Relaxed surfaces of ScZr3C3O (Amm2)

Miller indices refer to the conventional cell with roughly a = 3.3 Å, b = 9.3 Å, c = 6.6 Å. A slab's termination, or an adsorbate's site, needn't be the most stable one. Unless it was free, the lattice is the bulk crystal's, which may come from another functional.

A (102) slab (12 C, 4 O, 4 Sc and 12 Zr atoms), relaxed in RPBE with the first 16 atoms held:
32
Lattice="6.6463 0 0 -0.0036 6.6463 0 0 0 22.1139" pbc="T T F"
C 0.867 0.868 6.341
C 4.122 0.86 6.256
C 0.858 4.123 6.256
Zr 2.459 2.461 6.404
Zr 5.843 2.475 6.409
O 4.149 4.152 6.369
Zr 2.472 5.844 6.409
Sc 5.817 5.82 6.367
Zr 0.8 0.8 8.599
Zr 4.185 0.799 8.642
O 2.491 2.492 8.643
C 5.819 2.479 8.636
Zr 0.796 4.186 8.642
C 2.476 5.82 8.636
Sc 4.168 4.17 8.666
C 5.822 5.825 8.656
O 0.83 0.83 11.023
C 4.152 0.824 11.012
Sc 2.51 2.512 10.992
Zr 5.782 2.525 10.977
C 0.822 4.152 11.012
C 4.161 4.164 11.019
Zr 2.522 5.783 10.977
Zr 5.777 5.78 10.95
Zr 4.116 0.869 13.229
Zr 0.867 4.116 13.229
Sc 0.854 0.854 13.254
C 2.497 2.499 13.315
Zr 4.11 4.112 13.261
O 5.84 5.843 13.268
C 5.801 2.495 13.351
C 2.492 5.802 13.351

A (102) slab (12 C, 4 O, 4 Sc and 12 Zr atoms), relaxed in RPBE with the first 16 atoms held:
32
Lattice="6.6463 0 0 -0.0036 6.6463 0 0 0 22.1139" pbc="T T F"
C 2.496 2.498 6.299
C 5.802 2.494 6.264
C 2.491 5.803 6.264
O 5.84 5.843 6.345
Sc 0.854 0.855 6.359
Zr 4.119 0.866 6.393
Zr 0.864 4.119 6.393
Zr 4.111 4.113 6.358
O 0.83 0.831 8.622
C 4.158 0.817 8.628
Sc 2.507 2.509 8.599
Zr 5.782 2.524 8.622
C 0.815 4.159 8.628
C 4.162 4.164 8.608
Zr 2.521 5.783 8.622
Zr 5.782 5.785 8.666
Sc 4.179 4.182 10.95
Zr 0.786 0.786 10.992
Zr 4.196 0.79 10.959
O 2.498 2.499 11.037
C 5.818 2.482 11.006
Zr 0.788 4.196 10.959
C 2.479 5.819 11.006
C 5.822 5.825 10.97
Zr 2.458 2.459 13.216
Zr 5.844 2.472 13.215
Zr 2.469 5.845 13.215
C 0.864 0.864 13.269
O 4.15 4.153 13.252
Sc 5.816 5.82 13.259
C 4.123 0.857 13.362
C 0.855 4.124 13.362

A (102) slab with H added as an adsorbate (12 C, 1 H, 4 O, 4 Sc and 12 Zr atoms), relaxed in RPBE with the first 16 atoms held:
33
Lattice="6.6463 0 0 -0.0036 6.6463 0 0 0 22.1139" pbc="T T F"
C 0.867 0.868 6.341
C 4.122 0.86 6.256
C 0.858 4.123 6.256
Zr 2.459 2.461 6.404
Zr 5.843 2.475 6.409
O 4.149 4.152 6.369
Zr 2.472 5.844 6.409
Sc 5.817 5.82 6.367
Zr 0.8 0.8 8.599
Zr 4.185 0.799 8.642
O 2.491 2.492 8.643
C 5.819 2.479 8.636
Zr 0.796 4.186 8.642
C 2.476 5.82 8.636
Sc 4.168 4.17 8.666
C 5.822 5.825 8.656
Zr 5.781 2.525 10.948
Zr 5.775 5.777 10.945
O 0.836 0.826 11.024
C 4.153 0.823 11.015
Sc 2.521 2.515 10.977
C 0.829 4.147 11.013
C 4.158 4.164 11.019
Zr 2.522 5.783 10.976
Sc 0.841 0.896 13.205
Zr 4.155 0.897 13.21
Zr 0.85 4.077 13.206
Zr 4.148 4.083 13.234
C 2.507 2.497 13.309
O 5.851 5.831 13.27
C 5.818 2.491 13.352
C 2.498 5.815 13.436
H 2.12 5.888 14.501

A (102) slab with H added as an adsorbate (12 C, 1 H, 4 O, 4 Sc and 12 Zr atoms), relaxed in RPBE with the first 16 atoms held:
33
Lattice="6.6463 0 0 -0.0036 6.6463 0 0 0 22.1139" pbc="T T F"
C 2.496 2.498 6.299
C 5.802 2.494 6.264
C 2.491 5.803 6.264
O 5.84 5.843 6.345
Sc 0.854 0.855 6.359
Zr 4.119 0.866 6.393
Zr 0.864 4.119 6.393
Zr 4.111 4.113 6.358
O 0.83 0.831 8.622
C 4.158 0.817 8.628
Sc 2.507 2.509 8.599
Zr 5.782 2.524 8.622
C 0.815 4.159 8.628
C 4.162 4.164 8.608
Zr 2.521 5.783 8.622
Zr 5.782 5.785 8.666
Zr 4.196 0.785 10.935
Sc 4.182 4.187 10.946
Zr 0.788 0.786 10.976
O 2.499 2.502 11.035
C 5.821 2.482 11.009
Zr 0.775 4.207 10.958
C 2.48 5.812 11.01
C 5.822 5.822 10.973
Zr 2.502 2.427 13.181
Zr 5.825 2.437 13.195
Zr 2.498 5.878 13.202
Sc 5.806 5.858 13.23
C 0.874 0.867 13.272
O 4.149 4.141 13.253
C 4.132 0.862 13.368
C 0.856 4.149 13.452
H 0.432 4.152 14.504

A (010) slab (6 C, 2 O, 2 Sc and 6 Zr atoms), relaxed in RPBE with the first 8 atoms held:
16
Lattice="3.3222 0 0 0 6.6445 0 0 0 22.0965" pbc="T T F"
C 1.661 3.265 6.247
O 1.661 6.631 6.234
Zr 0 1.722 6.372
Sc 0 4.931 6.353
Zr 1.661 0 8.646
C 0 1.67 8.588
Zr 1.661 3.323 8.555
C 0 4.992 8.613
Sc 0 1.613 10.939
Zr 0 5.056 10.939
O 1.661 3.313 11.01
C 1.661 6.63 10.966
Zr 1.661 0.005 13.215
Zr 1.661 3.307 13.201
C 0 1.684 13.304
C 0 4.97 13.278

A (010) slab with H added as an adsorbate (12 C, 1 H, 4 O, 4 Sc and 12 Zr atoms), relaxed in RPBE with the first 16 atoms held:
33
Lattice="0 6.6445 0 -6.6445 0 0 0 0 22.0965" pbc="T T F"
C -4.983 3.265 6.247
C -1.661 3.265 6.247
O -4.983 6.631 6.234
O -1.661 6.631 6.234
Zr -3.322 1.722 6.372
Zr 0 1.722 6.372
Sc -3.322 4.931 6.353
Sc 0 4.931 6.353
Zr -4.983 0 8.646
Zr -1.661 0 8.646
C -3.322 1.67 8.588
C 0 1.67 8.588
Zr -4.983 3.323 8.555
Zr -1.661 3.323 8.555
C -3.322 4.992 8.613
C 0 4.992 8.613
Sc -3.322 1.603 10.932
Sc 0 1.599 10.946
Zr -3.322 5.054 10.911
Zr 0 5.051 10.931
O -4.989 3.306 11.025
O -1.655 3.305 11.025
C -4.987 6.635 10.978
C -1.658 6.635 10.977
Zr -4.947 3.336 13.18
Zr -1.697 3.337 13.179
Zr -4.96 6.619 13.198
Zr -1.684 6.618 13.197
C -3.322 1.682 13.31
C -3.322 4.954 13.289
C -0.001 4.958 13.29
C 0 1.657 13.351
H -0.018 1.881 14.46

A (010) slab with H added as an adsorbate (12 C, 1 H, 4 O, 4 Sc and 12 Zr atoms), relaxed in RPBE with the first 16 atoms held:
33
Lattice="0 6.6445 0 -6.6445 0 0 0 0 22.0965" pbc="T T F"
C -3.322 1.691 6.302
C 0 1.691 6.302
C -3.322 4.969 6.32
C 0 4.969 6.32
Zr -4.983 0.006 6.394
Zr -1.661 0.006 6.394
Zr -4.983 3.31 6.406
Zr -1.661 3.31 6.406
Sc -3.322 1.628 8.646
Sc 0 1.628 8.646
O -4.983 3.322 8.646
O -1.661 3.322 8.646
Zr -3.322 5.045 8.646
Zr 0 5.045 8.646
C -4.983 6.625 8.646
C -1.661 6.625 8.646
Zr -4.983 6.633 10.944
Zr -1.661 6.637 10.928
C -6.641 1.674 11.035
C -3.326 1.674 11.035
Zr -4.983 3.344 11.015
Zr -1.661 3.332 10.995
C -3.322 4.987 10.998
C 0 4.987 10.998
Zr -3.282 1.679 13.205
Zr -0.041 1.679 13.205
Sc -3.281 4.944 13.218
Sc -0.041 4.944 13.218
C -4.983 3.273 13.42
C -1.661 3.258 13.352
O -4.983 6.618 13.378
O -1.661 6.623 13.382
H -4.983 3.735 14.452
